Relaxed surfaces of Ag3As2O7 (C2/c)

Miller indices refer to the conventional cell with roughly a = 16.1 Å, b = 5.9 Å, c = 8.4 Å, beta = 116.0°. A slab's termination, or an adsorbate's site, needn't be the most stable one. Unless it was free, the lattice is the bulk crystal's, which may come from another functional.

A (11-1) slab (18 Ag, 12 As and 42 O atoms), relaxed in r2SCAN with the first 24 atoms held:
72
Lattice="8.8086 0 0 -2.8632 8.6644 0 0 0 28.3401" pbc="T T F"
Ag 1.907 2.569 12.033
Ag -0.373 5.329 12.593
O 6.008 3.647 12.895
O 1.5 6.796 13
O 3.851 5.352 13.194
Ag 5.798 1.448 13.443
O 3.243 1.548 13.404
O 0.682 3.522 13.492
O 3.795 8.043 13.848
As 5.398 4.825 13.885
O 6.425 6.163 13.936
As 2.865 6.634 13.923
Ag 5.833 8.186 14.45
As 2.856 1.073 14.977
O 8.105 1.544 14.964
As 0.323 2.882 15.015
O -0.937 8.328 15.052
O 5.039 4.185 15.408
O 2.478 6.159 15.495
Ag -0.076 6.259 15.457
O 1.87 2.355 15.706
O 4.221 0.912 15.9
O -0.287 4.06 16.005
Ag 6.095 2.378 16.307
Ag 0.782 0.804 7.847
O -0.301 4.019 7.906
O 4.116 0.948 8.053
Ag 6.593 2.932 8.195
O 2.041 2.719 8.295
O 7.419 0.741 8.486
O -1.397 7.461 8.618
Ag 1.034 7.484 8.75
As 3.573 2.163 9.022
O 4.57 3.531 8.996
As 0.961 3.993 8.961
O 1.893 5.398 8.952
Ag 3.941 5.525 9.634
As 7.135 0.22 10.052
O 3.274 7.514 10.139
As -1.92 7.107 10.165
O 5.976 5.677 10.277
O 0.568 3.496 10.536
O 3.181 1.644 10.582
Ag 7 3.664 10.821
O 5.841 8.417 10.752
O 6.52 1.406 11.05
O -0.653 7.062 11.245
Ag 1.299 8.482 11.514
Ag 3.801 5.088 16.887
Ag 1.603 7.821 17.285
O 6.444 0.584 17.516
O -0.74 6.418 17.939
Ag -1.251 4.089 18.104
O 5.142 4.144 18.324
O 2.468 5.968 18.267
O 5.849 7.997 18.282
As 7.521 0.536 18.796
O -0.388 1.997 18.864
As -1.489 7.394 19.08
O 2.346 0.155 19.303
Ag 1.648 2.143 19.435
O 3.743 2.25 19.833
As 4.705 3.673 19.902
O 1.09 4.137 19.92
As 2.137 5.488 19.854
Ag 4.526 0.132 20.008
O 6.727 0.121 20.2
O -1.916 6.667 20.494
O 3.644 4.929 20.555
O 1.486 6.724 20.733
Ag -0.95 4.657 20.783
O 5.971 3.468 20.919
